Relaxed structures: P-43m Cu3VS4(110) on F-43m GaSb(110)

2 cells of Cu3VS4(110) on 3 of GaSb(110), with [1-10] along [1-1-2]; the film is strained by −0.9% and −0.9% in the plane and +0.9% along its normal. The learned potential PET-MAD placed the film on the substrate, for up to three pairs of terminations. DFT then relaxed up to 6 Å on each side of the interface, with the rest of the substrate held and the rest of the film rigid, and the same atoms of each slab alone.

The interface (36 Cu, 33 Ga, 48 S, 33 Sb and 12 V atoms), relaxed in r2SCAN+rVV10:
162
Lattice="4.3202 6.1097 0 -8.6404 6.1097 0 0 0 60.48" pbc="T T F"
Sb -2.166 1.736 6.99
Sb -6.486 7.846 6.99
Sb -2.166 7.846 6.99
Ga -0.007 0.458 7.77
Ga -4.328 6.568 7.77
Ga -0.007 6.568 7.77
Ga -2.155 3.026 9.328
Ga -6.476 9.136 9.328
Ga -2.156 9.136 9.328
Sb -4.317 4.568 9.456
Sb 0.003 4.568 9.456
Sb -4.317 10.677 9.456
Ga 0.003 0.015 11.599
Sb -2.157 1.552 11.563
Ga -4.317 6.124 11.599
Ga 0.003 6.124 11.599
Sb -6.477 7.662 11.563
Sb -2.157 7.662 11.563
Ga -2.16 3.055 13.745
Ga 2.16 3.055 13.745
Sb -4.32 4.582 13.745
Sb 0 4.582 13.745
Ga -2.16 9.165 13.745
Sb -4.32 10.692 13.745
Ga 0 0 15.905
Sb -2.16 1.527 15.905
Ga -4.32 6.11 15.905
Ga 0 6.11 15.905
Sb -6.48 7.637 15.905
Sb -2.16 7.637 15.905
Ga -2.16 3.055 18.065
Ga 2.16 3.055 18.065
Sb -4.32 4.582 18.065
Sb 0 4.582 18.065
Ga -2.16 9.165 18.065
Sb -4.32 10.692 18.065
Ga 0 0 20.225
Sb -2.16 1.527 20.225
Ga -4.32 6.11 20.225
Ga 0 6.11 20.225
Sb -6.48 7.637 20.225
Sb -2.16 7.637 20.225
Ga -2.16 3.055 22.385
Ga 2.16 3.055 22.385
Sb -4.32 4.582 22.385
Sb 0 4.582 22.385
Ga -2.16 9.165 22.385
Sb -4.32 10.692 22.385
Ga -8.624 6.102 24.528
Ga -0.041 6.13 24.512
Sb -6.459 7.615 24.505
Sb 2.15 7.614 24.549
Ga -4.29 6.092 24.571
Sb -2.16 7.69 24.609
Ga 2.133 3.026 26.635
Sb -0.053 4.476 26.588
Sb -4.287 10.601 26.642
Ga -2.212 2.965 26.749
Sb -4.272 4.635 26.793
Ga -2.063 9.123 26.884
Ga 0.03 0.356 28.298
Ga -0.038 6.231 28.478
Ga -4.334 6.441 28.78
Sb -6.474 7.964 28.95
Sb 2.011 7.729 29.051
Sb -2.02 7.772 29.22
Cu -0.204 1.343 30.462
S -5.112 5.344 30.769
Cu -0.66 9.223 30.9
S -0.055 3.517 31.009
S -8.297 6.241 32.3
S -1.932 5.95 32.486
Cu -6.04 6.531 32.541
S -3.623 2.762 32.65
V -3.844 4.978 32.562
V 0.698 2.314 32.654
Cu -1.518 3.755 32.7
S -5.829 8.806 32.757
Cu -0.525 0.601 34.419
S -4.892 5.715 34.354
S -0.382 2.874 34.499
Cu -4.77 3.455 34.491
Cu -2.785 6.597 34.486
Cu 1.806 3.523 34.607
S 1.734 5.812 34.599
S -2.619 8.858 34.593
S -8.104 5.912 36.345
S -3.81 2.737 36.406
V 2.799 5.13 36.404
S -1.613 5.921 36.372
Cu 0.57 6.571 36.394
V -1.577 8.125 36.393
Cu -3.652 9.759 36.402
S -5.795 9.025 36.473
S 1.739 5.84 38.203
S -2.581 8.895 38.203
Cu -0.454 0.52 38.299
Cu -4.774 3.575 38.299
Cu 1.71 3.572 38.299
Cu -2.61 6.627 38.299
S -0.42 2.789 38.399
S -4.74 5.844 38.399
V 0.612 2.055 40.205
S -3.711 2.903 40.203
Cu -1.544 3.589 40.208
V -3.708 5.11 40.205
S -1.631 5.855 40.207
S -8.032 5.958 40.203
Cu -5.864 6.644 40.208
S -5.951 8.91 40.207
S -0.421 2.785 42.013
S -4.741 5.84 42.013
Cu -0.45 0.517 42.11
Cu -4.77 3.572 42.11
Cu 1.706 3.575 42.11
Cu -2.614 6.63 42.11
S 1.74 5.844 42.209
S -2.58 8.899 42.209
S -3.791 2.8 44.017
V 2.772 5.11 44.015
S -8.111 5.855 44.017
S -1.551 5.958 44.014
Cu 0.616 6.644 44.019
V -1.548 8.165 44.015
S -5.872 9.013 44.014
Cu -3.704 9.699 44.019
S 1.739 5.84 45.823
S -2.581 8.895 45.823
Cu -0.454 0.52 45.92
Cu -4.774 3.575 45.92
Cu 1.71 3.572 45.92
Cu -2.61 6.627 45.92
S -0.42 2.789 46.019
S -4.74 5.844 46.019
V 0.612 2.055 47.826
S -3.711 2.903 47.824
Cu -1.544 3.589 47.829
V -3.708 5.11 47.826
S -1.631 5.855 47.827
S -8.032 5.958 47.824
Cu -5.864 6.644 47.829
S -5.951 8.91 47.827
S -0.421 2.784 49.628
S -4.741 5.839 49.628
Cu 1.698 3.607 49.717
Cu -2.622 6.662 49.717
Cu -0.406 0.502 49.757
Cu -4.726 3.557 49.757
S 1.763 5.87 49.863
S -2.557 8.925 49.863
S -1.558 5.889 51.573
S -5.878 8.943 51.573
S -3.829 2.784 51.698
V 2.793 5.12 51.666
S -8.149 5.839 51.698
Cu 0.608 6.614 51.681
V -1.527 8.175 51.666
Cu -3.713 9.669 51.681
Cu 1.439 3.621 53.109
Cu -2.881 6.676 53.109
S 1.681 5.747 53.483
S -2.64 8.802 53.483

The strained slab of P-43m Cu3VS4(110) alone (36 Cu, 48 S and 12 V atoms), relaxed in r2SCAN+rVV10:
96
Lattice="4.3202 6.1097 0 -8.6404 6.1097 0 0 0 35.84" pbc="T T F"
S -0.479 2.682 6.563
S -4.799 5.737 6.563
Cu -0.612 0.541 6.846
Cu -4.933 3.596 6.846
S -1.661 5.816 8.339
S -5.981 8.871 8.339
V 0.626 2.043 8.381
Cu -1.549 3.547 8.371
V -3.694 5.098 8.381
Cu -5.869 6.602 8.371
S -3.719 2.826 8.474
S -8.039 5.881 8.474
S -0.398 2.798 10.19
S -4.719 5.853 10.19
Cu -0.45 0.542 10.338
Cu 1.755 3.54 10.269
Cu -4.77 3.597 10.338
Cu -2.565 6.595 10.269
S 1.753 5.821 10.403
S -2.567 8.876 10.403
S -3.778 2.779 12.215
V 2.783 5.086 12.207
S -8.098 5.834 12.215
S -1.541 5.937 12.204
Cu 0.625 6.617 12.206
V -1.537 8.141 12.207
S -5.861 8.992 12.204
Cu -3.695 9.672 12.206
S 1.747 5.818 14.012
S -2.573 8.873 14.012
Cu -0.447 0.499 14.109
Cu -4.767 3.553 14.109
Cu 1.718 3.55 14.109
Cu -2.602 6.605 14.109
S -0.413 2.768 14.208
S -4.733 5.822 14.208
V 0.62 2.034 16.015
S -3.704 2.882 16.013
Cu -1.537 3.568 16.018
V -3.701 5.089 16.015
S -1.623 5.834 16.016
S -8.024 5.937 16.013
Cu -5.857 6.623 16.018
S -5.943 8.889 16.016
S -0.413 2.764 17.823
S -4.733 5.818 17.823
Cu -0.442 0.495 17.919
Cu -4.762 3.55 17.919
Cu 1.714 3.553 17.919
Cu -2.607 6.608 17.919
S 1.748 5.822 18.019
S -2.573 8.877 18.019
S -3.783 2.779 19.827
V 2.78 5.089 19.825
S -8.104 5.834 19.827
S -1.544 5.937 19.823
Cu 0.624 6.623 19.828
V -1.541 8.144 19.825
S -5.864 8.992 19.823
Cu -3.697 9.678 19.828
S 1.747 5.818 21.633
S -2.573 8.873 21.633
Cu -0.447 0.499 21.73
Cu -4.767 3.553 21.73
Cu 1.718 3.55 21.73
Cu -2.602 6.605 21.73
S -0.413 2.768 21.829
S -4.733 5.822 21.829
V 0.62 2.034 23.635
S -3.704 2.882 23.634
Cu -1.537 3.568 23.639
V -3.701 5.089 23.635
S -1.623 5.834 23.637
S -8.024 5.937 23.634
Cu -5.857 6.623 23.639
S -5.943 8.889 23.637
S -0.413 2.763 25.438
S -4.734 5.818 25.438
Cu 1.706 3.586 25.527
Cu -2.614 6.641 25.527
Cu -0.399 0.481 25.567
Cu -4.719 3.536 25.567
S 1.77 5.849 25.673
S -2.55 8.904 25.673
S -1.55 5.867 27.383
S -5.87 8.922 27.383
S -3.821 2.763 27.508
V 2.801 5.099 27.476
S -8.142 5.818 27.508
Cu 0.615 6.593 27.49
V -1.519 8.153 27.476
Cu -3.705 9.648 27.49
Cu 1.447 3.6 28.919
Cu -2.873 6.655 28.919
S 1.688 5.726 29.293
S -2.632 8.781 29.293
